Relaxed structures: P63mc MoN(10-10) on P42/nmc HfO2(001)

2 cells of MoN(10-10) on 5 of HfO2(001), with [1-21-3] along [120]; the film is strained by +0.0% and −1.7% in the plane and +1.5% along its normal. The learned potential PET-MAD placed the film on the substrate, for up to three pairs of terminations. DFT then relaxed up to 6 Å on each side of the interface, with the rest of the substrate held and the rest of the film rigid, and the same atoms of each slab alone.

The interface (35 Hf, 48 Mo, 48 N and 70 O atoms), relaxed in r2SCAN+rVV10:
201
Lattice="3.5642 7.1284 0 -7.1284 3.5642 0 0 0 46.08" pbc="T T F"
O -5.373 3.572 6.832
O -1.809 3.572 6.832
O 1.755 3.572 6.832
O -1.809 7.136 6.832
O 1.755 7.136 6.832
Hf -1.805 1.789 7.776
Hf -5.369 5.354 7.776
Hf -1.805 5.354 7.776
Hf 1.76 5.354 7.776
Hf -1.805 8.918 7.776
O -0.022 1.791 8.709
O -3.586 5.355 8.709
O -0.022 5.355 8.709
O -3.586 8.92 8.709
O -0.022 8.92 8.709
O -5.367 3.571 9.441
O -1.803 3.571 9.441
O 1.761 3.571 9.441
O -1.803 7.135 9.441
O 1.761 7.135 9.441
Hf -3.588 3.565 10.414
Hf -0.024 3.565 10.414
Hf -3.588 7.129 10.414
Hf -0.024 7.129 10.414
Hf 3.541 7.129 10.414
O -0.004 1.783 11.412
O -3.569 5.347 11.412
O -0.004 5.347 11.412
O -3.569 8.911 11.412
O -0.004 8.911 11.412
O -5.345 3.564 12.01
O -1.78 3.564 12.01
O -5.345 7.129 12.01
O -1.78 7.129 12.01
O 1.784 7.129 12.01
Hf -1.782 1.782 13.024
Hf -5.346 5.346 13.024
Hf -1.782 5.346 13.024
Hf 1.782 5.346 13.024
Hf -1.782 8.911 13.024
O -3.564 1.782 14.062
O 0 1.782 14.062
O -3.564 5.346 14.062
O 0 5.346 14.062
O -3.564 8.911 14.062
O -5.346 3.564 14.562
O -1.782 3.564 14.562
O 1.782 3.564 14.562
O -1.782 7.128 14.562
O 1.782 7.128 14.562
Hf 0 0 15.6
Hf -3.564 3.564 15.6
Hf 0 3.564 15.6
Hf -3.564 7.128 15.6
Hf 0 7.128 15.6
O -3.564 1.782 16.638
O 0 1.782 16.638
O -3.564 5.346 16.638
O 0 5.346 16.638
O -3.564 8.911 16.638
O -5.346 3.564 17.138
O -1.782 3.564 17.138
O 1.782 3.564 17.138
O -1.782 7.128 17.138
O 1.782 7.128 17.138
Hf -1.782 1.782 18.176
Hf -5.346 5.346 18.176
Hf -1.782 5.346 18.176
Hf 1.782 5.346 18.176
Hf -1.782 8.911 18.176
O -0.013 1.712 19.192
O -0.011 5.294 19.203
O -3.558 8.89 19.238
O 0.005 8.866 19.236
O -3.551 5.375 19.257
O -5.357 7.095 19.59
O -1.807 3.549 19.697
O -5.306 3.561 19.663
O -1.75 7.117 19.799
O 1.762 7.063 19.797
Hf -7.099 3.57 20.746
Hf -0.004 3.654 20.717
Hf -3.614 7.128 20.693
Hf -3.537 3.635 20.794
Hf -0.002 7.222 20.857
O -0.007 1.819 21.721
O 0.049 5.404 21.817
O -3.468 1.877 21.876
O -3.509 5.421 21.911
O -3.448 8.866 21.856
O 1.767 3.653 21.957
O -5.381 3.606 22.109
O -1.743 3.656 22.304
O 1.961 7.139 22.479
O -1.608 7.202 22.507
Hf -5.397 5.45 23.096
Hf 2.035 5.198 23.285
Hf -1.716 9.094 23.338
Hf -1.677 1.854 23.403
Hf -1.505 5.385 23.392
O 0.15 2.656 24.027
O -4.636 6.95 24.218
O 0.369 5.608 24.433
O -4.787 3.986 24.494
O -0.088 8.546 24.462
N -3.448 9.041 24.902
N -1.846 3.534 25.215
N -2.377 6.169 25.233
N -0.954 0.835 25.272
Mo -6.146 3.442 26.037
Mo -1.725 8.115 25.974
Mo -0.037 2.714 26.082
Mo -3.467 4.46 26.172
Mo -0.781 5.144 26.165
Mo 1.854 6.254 26.18
Mo -4.225 7.113 26.153
Mo -2.598 1.739 26.251
N 1.056 4.362 26.808
N -5.32 5.357 26.752
N -4.404 2.674 26.898
N 0.012 7.057 26.888
N -1.196 2.227 27.746
N 3.228 6.665 27.705
N -2.92 7.59 27.693
N -2.118 4.881 27.758
Mo 2.351 4.83 28.434
Mo -3.933 5.822 28.41
Mo -3.032 3.073 28.464
Mo 1.407 7.591 28.457
Mo 0.557 1.294 28.559
Mo -0.354 4.017 28.639
Mo -1.21 6.597 28.644
Mo -2.155 9.396 28.635
N 1.519 3.117 29.417
N -4.706 4.051 29.401
N 0.656 5.803 29.403
N -0.296 8.461 29.421
N -0.859 0.844 30.164
N -1.735 3.526 30.233
N -2.663 6.19 30.174
N -3.529 8.87 30.224
Mo 0.106 2.615 30.915
Mo -6.154 3.575 30.921
Mo -0.808 5.357 30.921
Mo -1.676 7.962 30.915
Mo -2.567 1.723 31.203
Mo -3.482 4.47 31.196
Mo 1.864 6.252 31.196
Mo -4.349 7.069 31.203
N -4.435 2.624 31.906
N 0.912 4.406 31.906
N -5.329 5.304 31.943
N 0.017 7.087 31.943
N -1.154 2.236 32.71
N -1.99 4.952 32.71
N 3.356 6.734 32.71
N -2.936 7.582 32.71
Mo -3.01 3.176 33.429
Mo 2.337 4.958 33.429
Mo -3.864 5.746 33.457
Mo 1.483 7.528 33.457
Mo 0.554 1.396 33.731
Mo -0.299 3.966 33.702
Mo -1.228 6.742 33.731
Mo -2.081 9.312 33.702
N 1.554 3.155 34.457
N -4.751 4.016 34.45
N 0.596 5.798 34.45
N -0.228 8.502 34.457
N -0.847 0.866 35.244
N -1.743 3.542 35.229
N -2.629 6.213 35.244
N -3.526 8.888 35.229
Mo 0.082 2.674 36.039
Mo -6.157 3.536 36.048
Mo -0.81 5.318 36.048
Mo -1.7 8.021 36.039
Mo -2.538 1.791 36.182
Mo -3.436 4.459 36.172
Mo 1.91 6.241 36.172
Mo -4.32 7.137 36.182
N -4.368 2.664 36.898
N 0.979 4.446 36.898
N -5.263 5.333 36.893
N 0.084 7.115 36.893
N -1.201 2.237 37.941
N -2.136 4.894 37.923
N 3.211 6.676 37.923
N -2.983 7.583 37.941
Mo -3.057 3.077 38.438
Mo 2.29 4.859 38.438
Mo -3.965 5.8 38.436
Mo 1.381 7.582 38.436
Mo -0.249 4.095 38.47
Mo -6.453 4.888 38.465
Mo -1.107 6.67 38.465
Mo -2.031 9.442 38.47
N 1.398 3.101 39.205
N -4.781 4.013 39.225
N 0.565 5.795 39.225
N -0.384 8.447 39.205

The strained slab of P63mc MoN(10-10) alone (48 Mo and 48 N atoms), relaxed in r2SCAN+rVV10:
96
Lattice="3.5642 7.1284 0 -7.1284 3.5642 0 0 0 26.88" pbc="T T F"
N -0.812 0.866 6.525
N -1.78 3.513 6.486
N -2.594 6.213 6.525
N -3.562 8.859 6.486
Mo -2.553 1.759 7.332
Mo -0.054 2.694 7.254
Mo -6.236 3.421 7.262
Mo -3.449 4.455 7.333
Mo -0.889 5.203 7.262
Mo 1.897 6.237 7.333
Mo -4.335 7.105 7.332
Mo -1.836 8.04 7.254
N -5.321 5.301 7.778
N 0.026 7.083 7.778
N -4.38 2.646 7.953
N 0.967 4.428 7.953
N -1.243 2.214 8.889
N -2.136 4.875 8.892
N 3.21 6.657 8.892
N -3.025 7.561 8.889
Mo -3.06 3.084 9.588
Mo 2.287 4.866 9.588
Mo -3.966 5.759 9.572
Mo 1.38 7.541 9.572
Mo 0.522 1.311 9.666
Mo -0.363 3.987 9.71
Mo -1.26 6.657 9.666
Mo -2.145 9.333 9.71
N 1.483 3.109 10.539
N -4.746 4.017 10.54
N 0.6 5.8 10.54
N -0.299 8.455 10.539
N -0.898 0.837 11.285
N -2.68 6.184 11.285
N -1.769 3.519 11.357
N -3.551 8.865 11.357
Mo 0.079 2.609 12.037
Mo -6.182 3.569 12.042
Mo -0.836 5.351 12.042
Mo -1.704 7.955 12.037
Mo -2.594 1.716 12.325
Mo -3.51 4.463 12.318
Mo 1.836 6.245 12.318
Mo -4.376 7.062 12.325
N -4.462 2.618 13.028
N 0.884 4.4 13.028
N -5.357 5.298 13.065
N -0.011 7.08 13.065
N -1.181 2.23 13.832
N -2.018 4.946 13.832
N 3.328 6.728 13.832
N -2.963 7.576 13.832
Mo -3.037 3.169 14.55
Mo 2.309 4.952 14.55
Mo -3.891 5.739 14.578
Mo 1.455 7.521 14.578
Mo -0.327 3.959 14.824
Mo -2.109 9.306 14.824
Mo 0.527 1.389 14.852
Mo -1.256 6.735 14.852
N 1.527 3.149 15.579
N -4.778 4.01 15.572
N 0.568 5.792 15.572
N -0.255 8.495 15.579
N -0.874 0.86 16.365
N -1.771 3.535 16.351
N -2.656 6.206 16.365
N -3.553 8.881 16.351
Mo 0.054 2.668 17.161
Mo -6.184 3.529 17.17
Mo -0.838 5.311 17.17
Mo -1.728 8.014 17.161
Mo -2.565 1.784 17.303
Mo -3.464 4.452 17.294
Mo 1.883 6.234 17.294
Mo -4.347 7.13 17.303
N -4.395 2.657 18.02
N 0.951 4.439 18.02
N -5.29 5.326 18.015
N 0.056 7.108 18.015
N -2.163 4.888 19.045
N 3.183 6.67 19.045
N -1.229 2.231 19.062
N -3.011 7.577 19.062
Mo 0.647 1.317 19.587
Mo -3.084 3.07 19.56
Mo -0.276 4.089 19.592
Mo 2.262 4.852 19.56
Mo -3.993 5.793 19.557
Mo -1.135 6.663 19.587
Mo 1.354 7.575 19.557
Mo -2.058 9.435 19.592
N 1.37 3.094 20.327
N -4.809 4.006 20.347
N 0.537 5.788 20.347
N -0.412 8.44 20.327

The interface (35 Hf, 48 Mo, 48 N and 70 O atoms), relaxed in r2SCAN+rVV10:
201
Lattice="3.5642 7.1284 0 -7.1284 3.5642 0 0 0 46.08" pbc="T T F"
O -5.373 3.572 6.829
O -1.809 3.572 6.829
O 1.755 3.572 6.829
O -1.809 7.136 6.829
O 1.755 7.136 6.829
Hf -1.805 1.789 7.773
Hf -5.369 5.354 7.773
Hf -1.805 5.354 7.773
Hf 1.76 5.354 7.773
Hf -1.805 8.918 7.773
O -0.022 1.791 8.706
O -3.586 5.355 8.706
O -0.022 5.355 8.706
O -3.586 8.92 8.706
O -0.022 8.92 8.706
O -5.367 3.571 9.438
O -1.803 3.571 9.438
O 1.761 3.571 9.438
O -1.803 7.135 9.438
O 1.761 7.135 9.438
Hf -3.588 3.565 10.411
Hf -0.024 3.565 10.411
Hf -3.588 7.129 10.411
Hf -0.024 7.129 10.411
Hf 3.541 7.129 10.411
O -0.004 1.783 11.409
O -3.569 5.347 11.409
O -0.004 5.347 11.409
O -3.569 8.911 11.409
O -0.004 8.911 11.409
O -5.345 3.564 12.007
O -1.78 3.564 12.007
O -5.345 7.129 12.007
O -1.78 7.129 12.007
O 1.784 7.129 12.007
Hf -1.782 1.782 13.021
Hf -5.346 5.346 13.021
Hf -1.782 5.346 13.021
Hf 1.782 5.346 13.021
Hf -1.782 8.911 13.021
O -3.564 1.782 14.059
O 0 1.782 14.059
O -3.564 5.346 14.059
O 0 5.346 14.059
O -3.564 8.911 14.059
O -5.346 3.564 14.559
O -1.782 3.564 14.559
O 1.782 3.564 14.559
O -1.782 7.128 14.559
O 1.782 7.128 14.559
Hf 0 0 15.597
Hf -3.564 3.564 15.597
Hf 0 3.564 15.597
Hf -3.564 7.128 15.597
Hf 0 7.128 15.597
O -3.564 1.782 16.635
O 0 1.782 16.635
O -3.564 5.346 16.635
O 0 5.346 16.635
O -3.564 8.911 16.635
O -5.346 3.564 17.135
O -1.782 3.564 17.135
O 1.782 3.564 17.135
O -1.782 7.128 17.135
O 1.782 7.128 17.135
Hf -1.782 1.782 18.173
Hf -5.346 5.346 18.173
Hf -1.782 5.346 18.173
Hf 1.782 5.346 18.173
Hf -1.782 8.911 18.173
O -3.552 1.835 19.212
O -0.015 1.754 19.245
O -3.552 5.402 19.198
O -0.003 5.392 19.234
O -3.574 8.928 19.236
O -5.344 3.593 19.568
O -1.755 3.585 19.681
O 1.742 3.565 19.661
O 1.748 7.142 19.803
O -1.764 7.194 19.799
Hf -3.562 3.501 20.707
Hf -7.074 3.587 20.687
Hf -0.035 3.528 20.781
Hf -3.593 7.153 20.75
Hf 0.004 7.045 20.86
O -3.578 5.339 21.73
O -0.109 8.86 21.842
O -0.073 1.741 21.89
O -5.316 3.522 21.919
O -0.145 5.269 21.869
O -3.663 8.981 21.858
O -5.329 7.137 22.11
O -1.88 3.481 22.282
O -2.007 7.128 22.489
O 1.59 7.067 22.517
Hf -5.33 5.276 23.085
Hf -1.952 9.069 23.23
Hf 1.734 5.187 23.346
Hf -2.064 1.772 23.422
Hf -1.962 5.277 23.402
O -6.212 3.727 24.08
O -3.805 4.479 24.052
O -0.337 8.618 24.439
O 1.243 3.159 24.497
O 0.127 5.699 24.467
N -3.868 8.785 24.975
N -1.796 3.489 25.138
N -1.161 0.937 25.244
N -2.576 6.276 25.27
Mo -6.389 3.364 25.992
Mo -1.953 8.114 26.039
Mo -0.152 2.741 26.099
Mo -3.588 4.508 26.148
Mo -4.514 7.065 26.142
Mo -2.783 1.742 26.239
Mo -0.958 5.176 26.156
Mo 1.619 6.281 26.164
N -4.602 2.726 26.824
N -5.496 5.245 26.758
N 0.841 4.411 26.875
N -0.217 7.101 26.897
N -1.439 2.22 27.743
N -2.294 4.886 27.741
N 3.074 6.696 27.674
N -3.167 7.566 27.689
Mo -3.254 3.145 28.449
Mo 2.128 4.903 28.421
Mo -4.108 5.718 28.409
Mo 1.237 7.517 28.449
Mo 0.329 1.371 28.56
Mo -0.524 3.93 28.615
Mo -1.448 6.687 28.637
Mo -2.314 9.284 28.627
N 1.349 3.138 29.401
N -4.94 4.02 29.411
N 0.421 5.778 29.392
N -0.447 8.47 29.414
N -1.075 0.828 30.169
N -1.919 3.517 30.198
N -2.887 6.178 30.186
N -3.694 8.867 30.202
Mo -0.086 2.589 30.927
Mo -6.355 3.585 30.899
Mo -1.009 5.367 30.899
Mo -1.868 7.935 30.927
Mo -2.792 1.805 31.201
Mo -3.652 4.372 31.173
Mo 1.695 6.155 31.173
Mo -4.574 7.151 31.201
N -4.672 2.61 31.919
N 0.675 4.393 31.919
N -5.494 5.282 31.921
N -0.148 7.064 31.921
N -1.317 2.218 32.724
N -2.213 4.898 32.688
N 3.133 6.68 32.688
N -3.099 7.564 32.724
Mo -3.188 3.118 33.433
Mo 2.158 4.9 33.433
Mo -4.056 5.722 33.427
Mo 1.29 7.504 33.427
Mo 0.399 1.265 33.715
Mo -0.516 4.013 33.708
Mo -1.383 6.612 33.715
Mo -2.298 9.359 33.708
N 1.318 3.097 34.431
N -0.464 8.443 34.431
N -4.899 3.998 34.467
N 0.448 5.78 34.467
N -1.021 0.83 35.228
N -1.954 3.499 35.232
N -2.803 6.176 35.228
N -3.736 8.845 35.232
Mo -0.118 2.655 36.025
Mo -6.332 3.485 36.038
Mo -0.986 5.267 36.038
Mo -1.901 8.002 36.025
Mo -2.72 1.718 36.168
Mo -3.629 4.457 36.18
Mo 1.718 6.239 36.18
Mo -4.502 7.064 36.168
N -4.534 2.629 36.884
N 0.812 4.411 36.884
N -5.47 5.294 36.894
N -0.124 7.076 36.894
N -1.433 2.181 37.917
N -2.286 4.87 37.949
N 3.061 6.652 37.949
N -3.215 7.528 37.917
Mo -3.262 3.077 38.437
Mo -0.409 3.958 38.448
Mo 2.084 4.859 38.437
Mo -4.143 5.714 38.439
Mo 1.203 7.496 38.439
Mo -2.191 9.304 38.448
Mo 0.452 1.382 38.467
Mo -1.33 6.728 38.467
N 1.263 3.08 39.22
N -5.035 3.952 39.199
N 0.311 5.734 39.199
N -0.519 8.426 39.22

The strained slab of P63mc MoN(10-10) alone (48 Mo and 48 N atoms), relaxed in r2SCAN+rVV10:
96
Lattice="3.5642 7.1284 0 -7.1284 3.5642 0 0 0 26.88" pbc="T T F"
N -0.982 0.91 6.526
N -1.965 3.555 6.485
N -2.764 6.257 6.526
N -3.747 8.902 6.486
Mo -0.236 2.755 7.247
Mo -2.018 8.101 7.247
Mo -2.723 1.782 7.333
Mo -6.405 3.451 7.26
Mo -3.633 4.511 7.335
Mo -1.059 5.233 7.26
Mo 1.714 6.293 7.335
Mo -4.505 7.128 7.333
N -5.511 5.342 7.811
N -0.164 7.124 7.811
N -4.542 2.691 7.947
N 0.804 4.473 7.947
N -1.416 2.254 8.883
N -2.309 4.922 8.895
N 3.037 6.704 8.895
N -3.198 7.6 8.883
Mo -3.233 3.121 9.586
Mo 2.114 4.903 9.586
Mo -4.144 5.804 9.58
Mo 1.202 7.586 9.58
Mo 0.345 1.36 9.673
Mo -0.541 4.022 9.716
Mo -1.437 6.706 9.673
Mo -2.323 9.369 9.716
N -4.92 4.052 10.532
N 0.426 5.834 10.532
N 1.311 3.163 10.551
N -0.471 8.509 10.551
N -1.096 0.876 11.309
N -1.917 3.562 11.336
N -2.878 6.222 11.309
N -3.7 8.908 11.336
Mo -6.359 3.629 12.029
Mo -1.013 5.411 12.029
Mo -0.09 2.633 12.057
Mo -1.872 7.979 12.057
Mo -2.796 1.849 12.331
Mo -3.656 4.416 12.302
Mo 1.691 6.199 12.302
Mo -4.578 7.195 12.331
N -4.676 2.654 13.049
N 0.671 4.436 13.049
N -5.498 5.326 13.05
N -0.151 7.108 13.05
N -2.217 4.942 13.818
N 3.129 6.724 13.818
N -1.321 2.262 13.854
N -3.103 7.608 13.854
Mo -3.192 3.162 14.563
Mo 2.154 4.944 14.563
Mo -4.06 5.766 14.557
Mo 1.286 7.548 14.557
Mo 0.396 1.309 14.845
Mo -0.52 4.056 14.838
Mo -1.387 6.656 14.845
Mo -2.302 9.403 14.838
N 1.314 3.141 15.561
N -4.902 4.042 15.597
N 0.444 5.824 15.597
N -0.468 8.487 15.561
N -1.025 0.874 16.358
N -1.958 3.543 16.362
N -2.807 6.22 16.358
N -3.74 8.889 16.362
Mo -0.122 2.699 17.154
Mo -6.336 3.529 17.168
Mo -0.99 5.311 17.168
Mo -1.904 8.045 17.154
Mo -2.724 1.762 17.298
Mo -3.632 4.501 17.31
Mo 1.714 6.283 17.31
Mo -4.506 7.108 17.298
N -4.538 2.673 18.013
N 0.808 4.455 18.013
N -5.474 5.338 18.023
N -0.128 7.12 18.023
N -1.437 2.225 19.047
N -3.219 7.572 19.047
N -2.29 4.914 19.079
N 3.057 6.696 19.079
Mo 0.448 1.426 19.596
Mo -3.266 3.121 19.567
Mo -0.412 4.002 19.578
Mo 2.08 4.903 19.567
Mo -4.147 5.758 19.569
Mo -1.334 6.772 19.596
Mo 1.199 7.54 19.569
Mo -2.195 9.348 19.578
N 1.259 3.124 20.35
N -5.039 3.995 20.329
N 0.307 5.778 20.329
N -0.523 8.47 20.35
